Relaxed structures: Pnma SnS(100) on P21/c Ba2Bi2O5(10-1)

4 cells of SnS(100) on 1 of Ba2Bi2O5(10-1), with [010] along [010]; the film is strained by −2.6% and −4.8% in the plane and +2.8% along its normal. The learned potential PET-MAD placed the film on the substrate, for up to three pairs of terminations. DFT then relaxed up to 6 Å on each side of the interface, with the rest of the substrate held and the rest of the film rigid, and the same atoms of each slab alone.

The interface (16 Ba, 16 Bi, 40 O, 32 S and 32 Sn atoms), relaxed in r2SCAN+rVV10:
136
Lattice="7.5427 0 0 0 8.6203 0 0 0 56" pbc="T T F"
Ba 0.66 6.762 7.173
O 1.459 0.677 7.29
Bi 2.479 2.457 7.403
O 2.978 6.426 7.691
O 0.318 3.999 7.793
O 4.264 1.748 8.266
Bi 4.588 5.367 8.327
Ba 6.76 1.452 8.525
O 5.864 7.023 8.508
O 1.994 2.577 9.536
Ba 3.182 8.35 9.489
Bi 0.833 4.322 9.836
O 0.628 8.157 9.997
O 3.927 5.553 10.326
O 6.839 3.179 10.638
Bi 6.623 7.065 10.812
O 5.502 0.195 11.092
Ba 4.309 2.9 11.066
O 1.77 4.078 12.131
Ba 0.582 1.342 12.172
Bi 2.849 5.858 12.403
O 3.107 1.109 12.555
O 0 7.272 12.89
O 4.436 4.816 13.225
Bi 4.694 0.066 13.377
O 5.773 1.847 13.649
Ba 6.961 4.582 13.608
Ba 3.19 3.003 14.712
O 2.001 5.739 14.671
Bi 0.923 7.52 14.943
O 0.665 2.77 15.095
O 3.771 0.313 15.43
O 6.878 6.477 15.765
Bi 6.62 1.727 15.916
Ba 4.353 6.244 16.148
O 5.541 3.508 16.189
O 1.77 7.401 17.211
Ba 0.582 4.665 17.251
Bi 2.849 0.561 17.483
O 3.107 4.432 17.635
O 0 1.975 17.97
O 4.436 8.138 18.305
Bi 4.694 3.389 18.456
O 5.773 5.169 18.729
Ba 6.961 7.905 18.688
O 2.001 0.442 19.751
Ba 3.19 6.326 19.791
Bi 0.923 2.222 20.023
O 0.665 6.093 20.175
O 3.771 3.636 20.509
O 6.878 1.179 20.844
Bi 6.62 5.05 20.996
O 5.597 6.836 21.202
Ba 4.34 0.934 21.259
O 1.735 2.103 22.271
Ba 0.563 7.993 22.346
Bi 2.845 3.847 22.562
O 3.065 7.71 22.685
O 7.498 5.371 23.319
O 4.393 2.77 23.364
Bi 4.63 6.643 23.484
Ba 6.932 2.524 23.766
O 5.694 8.447 23.752
O 2.127 3.813 24.842
O 0.581 0.444 24.894
Ba 3.054 0.897 24.988
Bi 0.865 5.422 25.227
O 4.13 6.988 25.532
Bi 6.374 8.393 25.872
O 6.997 4.094 26.006
O 5.558 1.688 26.113
Ba 4.372 4.376 26.214
Sn 7.416 2.602 27.532
Sn 3.803 1.86 28.694
S 1.737 4.353 28.694
Sn 7.528 6.338 28.7
Sn 3.792 6.641 28.753
S 1.786 8.231 28.922
S 5.619 3.759 28.988
S 5.536 8.598 29.078
S 3.567 1.957 31.229
S 7.346 6.219 31.223
S 3.723 6.093 31.273
S 7.475 1.846 31.366
Sn 1.768 4.339 31.377
Sn 1.722 0.087 31.608
Sn 5.581 4.298 31.628
Sn 5.592 0.189 31.699
Sn 3.667 3.397 34.333
Sn 7.438 3.397 34.333
Sn 3.667 7.707 34.333
Sn 7.438 7.707 34.333
S 1.779 1.632 34.707
S 5.55 1.632 34.707
S 1.779 5.942 34.707
S 5.55 5.942 34.707
S 3.663 3.784 36.952
S 7.434 3.784 36.952
S 3.663 8.095 36.952
S 7.434 8.095 36.952
Sn 1.777 1.24 37.326
Sn 5.548 1.24 37.326
Sn 1.777 5.55 37.326
Sn 5.548 5.55 37.326
Sn 3.654 2.186 40.067
Sn 7.425 2.186 40.067
Sn 3.654 6.496 40.067
Sn 7.425 6.496 40.067
S 1.77 3.949 40.453
S 5.542 3.949 40.453
S 1.77 8.259 40.453
S 5.542 8.259 40.453
S 3.657 1.793 42.687
S 7.428 1.793 42.687
S 3.657 6.103 42.687
S 7.428 6.103 42.687
Sn 1.771 0.028 43.07
Sn 5.543 0.028 43.07
Sn 1.771 4.338 43.07
Sn 5.543 4.338 43.07
Sn 3.654 3.509 45.853
Sn 7.425 3.509 45.853
Sn 3.654 7.819 45.853
Sn 7.425 7.819 45.853
S 1.768 1.724 46.235
S 5.54 1.724 46.235
S 1.768 6.034 46.235
S 5.54 6.034 46.235
S 3.659 3.892 48.425
S 7.43 3.892 48.425
S 3.659 8.202 48.425
S 7.43 8.202 48.425
Sn 1.774 1.374 48.829
Sn 5.545 1.374 48.829
Sn 1.774 5.684 48.829
Sn 5.545 5.684 48.829

The strained slab of Pnma SnS(100) alone (32 S and 32 Sn atoms), relaxed in r2SCAN+rVV10:
64
Lattice="7.5427 0 0 0 8.6203 0 0 0 33.6" pbc="T T F"
Sn 3.663 2.09 6.665
Sn 7.434 2.09 6.665
Sn 3.663 6.4 6.665
Sn 7.434 6.4 6.665
S 1.777 3.87 7.098
S 5.548 3.87 7.098
S 1.777 8.18 7.098
S 5.548 8.18 7.098
S 3.661 1.726 9.246
S 7.433 1.726 9.246
S 3.661 6.037 9.246
S 7.433 6.036 9.246
Sn 1.776 4.251 9.675
Sn 5.547 4.251 9.675
Sn 1.776 8.561 9.675
Sn 5.547 8.561 9.675
Sn 3.664 3.4 12.432
Sn 7.435 3.4 12.432
Sn 3.664 7.71 12.432
Sn 7.435 7.71 12.432
S 1.776 1.636 12.805
S 5.547 1.636 12.805
S 1.776 5.946 12.805
S 5.547 5.946 12.805
S 3.659 3.788 15.051
S 7.431 3.788 15.051
S 3.659 8.098 15.051
S 7.431 8.098 15.051
Sn 1.774 1.244 15.425
Sn 5.545 1.244 15.425
Sn 1.774 5.554 15.425
Sn 5.545 5.554 15.425
Sn 3.65 2.19 18.166
Sn 7.422 2.19 18.166
Sn 3.65 6.5 18.166
Sn 7.422 6.5 18.166
S 1.767 3.952 18.552
S 5.538 3.952 18.552
S 1.767 8.262 18.552
S 5.538 8.262 18.552
S 3.654 1.796 20.785
S 7.425 1.796 20.785
S 3.654 6.106 20.785
S 7.425 6.106 20.785
Sn 1.768 0.032 21.169
Sn 5.539 0.032 21.169
Sn 1.768 4.342 21.169
Sn 5.539 4.342 21.169
Sn 3.651 3.512 23.952
Sn 7.422 3.512 23.952
Sn 3.651 7.822 23.952
Sn 7.422 7.822 23.952
S 1.765 1.727 24.334
S 5.536 1.727 24.334
S 1.765 6.037 24.334
S 5.536 6.037 24.334
S 3.656 3.895 26.524
S 7.427 3.895 26.524
S 3.656 8.205 26.524
S 7.427 8.205 26.524
Sn 1.771 1.377 26.928
Sn 5.542 1.377 26.928
Sn 1.771 5.687 26.928
Sn 5.542 5.687 26.928
